Relaxed surfaces of NaAuTe (P63/mmc)

Miller indices refer to the conventional cell with roughly a = 4.7 Å, c = 8.3 Å. A slab's termination, or an adsorbate's site, needn't be the most stable one. Unless it was free, the lattice is the bulk crystal's, which may come from another functional.

A (11-24) slab (14 Au, 14 Na and 14 Te atoms), relaxed in r2SCAN:
42
Lattice="8.0797 0 0 0 12.6098 0 0 0 24.2347" pbc="T T F"
Te 6.453 2.524 6.839
Te 1.627 8.829 6.839
Na 7.876 5.222 7.63
Na 0.204 11.527 7.63
Au 0.732 1.917 7.745
Au 7.348 8.222 7.745
Au 5.945 0.811 8.758
Au 2.134 7.116 8.758
Te 2.808 0.789 8.875
Te 5.272 7.094 8.875
Na 4.311 3.768 9.038
Na 3.769 10.073 9.038
Te 1.374 5.309 10.527
Au 6.686 5.542 10.513
Te 6.706 11.614 10.527
Au 1.394 11.846 10.513
Na 0.064 2.146 10.654
Na 8.015 8.451 10.654
Na 4.04 0.53 12.117
Au 2.869 3.683 12.117
Te 5.541 3.683 12.117
Na 4.04 6.835 12.117
Te 2.538 9.987 12.117
Au 5.211 9.987 12.117
Na 0.064 5.219 13.58
Na 8.015 11.524 13.58
Au 6.686 1.824 13.721
Te 1.374 2.056 13.708
Au 1.394 8.128 13.721
Te 6.706 8.361 13.708
Na 4.311 3.597 15.196
Na 3.769 9.902 15.196
Te 5.272 0.271 15.36
Te 2.808 6.576 15.36
Au 2.134 0.249 15.477
Au 5.945 6.554 15.477
Au 0.732 5.448 16.49
Au 7.348 11.753 16.49
Na 7.876 2.143 16.605
Na 0.204 8.448 16.605
Te 6.453 4.841 17.395
Te 1.627 11.146 17.395

A (11-22) slab (12 Au, 12 Na and 12 Te atoms), relaxed in r2SCAN:
36
Lattice="8.0797 0 0 0 9.6812 0 0 0 27.0827" pbc="T T F"
Te 6.407 6.302 7.814
Te 5.701 1.757 7.929
Na 7.756 9.038 7.93
Au 3.371 1.203 8.934
Au 0.67 6.096 8.924
Na 4.228 8.083 9.575
Na 8 3.315 9.663
Au 5.874 5.454 10.238
Au 6.185 0.715 10.281
Te 1.319 0.528 10.404
Te 2.731 5.384 10.378
Na 3.973 2.577 11.558
Na 0.089 7.325 11.632
Au 1.266 4.494 12.423
Au 2.866 9.27 12.369
Te 6.62 4.446 12.565
Te 5.547 9.219 12.553
Na 3.999 6.277 13.459
Na 8.039 1.502 13.624
Te 2.58 3.333 14.518
Te 1.507 8.241 14.53
Au 5.306 3.284 14.66
Au 6.906 8.19 14.714
Na 4.129 0.453 15.451
Na 8.013 5.202 15.525
Te 6.771 2.395 16.704
Te 5.358 7.251 16.679
Au 1.834 2.325 16.845
Au 2.146 7.064 16.801
Na 3.96 4.464 17.42
Na 0.189 9.377 17.508
Au 7.41 6.576 18.149
Au 4.71 1.683 18.159
Te 1.661 6.022 19.154
Na 3.716 8.422 19.153
Te 2.367 1.477 19.268

A (11-23) slab (24 Au, 24 Na and 24 Te atoms), relaxed in r2SCAN with the first 26 atoms held:
72
Lattice="11.7152 0 0 -5.5723 15.1682 0 0 0 25.6158" pbc="T T F"
Na 6.143 6.561 11.009
Na 3.357 14.145 11.009
Au 3.678 4.221 11.458
Te 2.75 6.749 11.458
Au 0.892 11.805 11.458
Te -0.036 14.333 11.458
Na 0.285 4.409 11.908
Na -2.501 11.993 11.908
Te 9.536 2.069 12.358
Au 8.607 4.597 12.358
Te 6.75 9.653 12.358
Au 5.821 12.181 12.358
Na 6.143 2.257 12.808
Na 3.357 9.841 12.808
Te 2.75 2.445 13.258
Au 0.892 7.501 13.258
Te -0.036 10.029 13.258
Au -1.894 15.085 13.258
Na 0.285 0.105 13.708
Na -2.501 7.689 13.708
Au 8.607 0.293 14.157
Te 6.75 5.349 14.157
Au 5.821 7.877 14.157
Te 3.964 12.933 14.157
Na 3.357 5.537 14.607
Na 0.571 13.121 14.607
Te 7.98 0.214 7.184
Te 5.258 7.689 7.217
Na 5.376 15.096 7.849
Te 0.676 2.781 8.151
Te -2.247 10.404 8.158
Au 5.665 5.374 8.293
Au 2.807 13.055 8.275
Na 2.753 5.126 8.5
Na -0.128 12.663 8.604
Au -0.738 4.756 9.129
Na 5.869 10.256 9.063
Au -3.56 12.412 9.141
Na 8.471 3.073 9.24
Au 3.715 7.913 9.29
Au 6.536 0.429 9.354
Te 2.635 10.826 9.643
Te 5.366 3.151 9.65
Na 2.827 1.199 10.244
Na 0.016 8.763 10.18
Au -0.482 1.857 10.344
Au -3.238 9.367 10.364
Te -2.294 6.371 10.467
Te -5.06 14.032 10.544
Te 0.079 5.726 15.149
Te -2.728 13.233 15.072
Au 1.022 2.731 15.252
Au -1.733 10.241 15.272
Na 9.484 3.334 15.435
Na 6.673 10.899 15.372
Te 6.865 1.272 15.973
Te 4.134 8.946 15.966
Au 5.784 4.185 16.326
Au 2.963 11.669 16.262
Na 1.029 9.024 16.376
Au -1.477 7.342 16.487
Au -4.228 14.854 16.475
Na 3.631 1.842 16.553
Na 4.055 14.603 17.012
Na 6.747 6.971 17.116
Au 3.834 6.723 17.323
Au 1.12 14.211 17.341
Te 0.031 1.694 17.458
Te -2.892 9.317 17.465
Na -1.449 12.17 17.767
Te 4.241 4.408 18.399
Te 1.52 11.884 18.432

A (11-20) slab (10 Au, 10 Na and 10 Te atoms), relaxed in r2SCAN with the first 6 atoms held:
30
Lattice="8.0797 0 0 0 8.4833 0 0 0 24.1496" pbc="T T F"
Na 4.04 0 12.075
Te 1.347 2.121 12.075
Au 6.733 2.121 12.075
Na 4.04 4.242 12.075
Au 1.347 6.362 12.075
Te 6.733 6.362 12.075
Te 1.798 2.121 6.991
Te 6.282 6.362 6.991
Na 4.04 0 7.779
Na 4.04 4.242 7.779
Au 7.504 2.121 8.066
Au 0.576 6.362 8.066
Au 2.268 2.121 9.577
Au 5.812 6.362 9.577
Te 5.448 2.121 9.71
Te 2.631 6.362 9.71
Na 0 0 10.006
Na 0 4.242 10.006
Na 0 0 14.143
Na 0 4.242 14.143
Te 5.448 2.121 14.439
Te 2.631 6.362 14.439
Au 2.268 2.121 14.572
Au 5.812 6.362 14.572
Au 7.504 2.121 16.084
Au 0.576 6.362 16.084
Na 4.04 0 16.371
Na 4.04 4.242 16.371
Te 1.798 2.121 17.159
Te 6.282 6.362 17.159
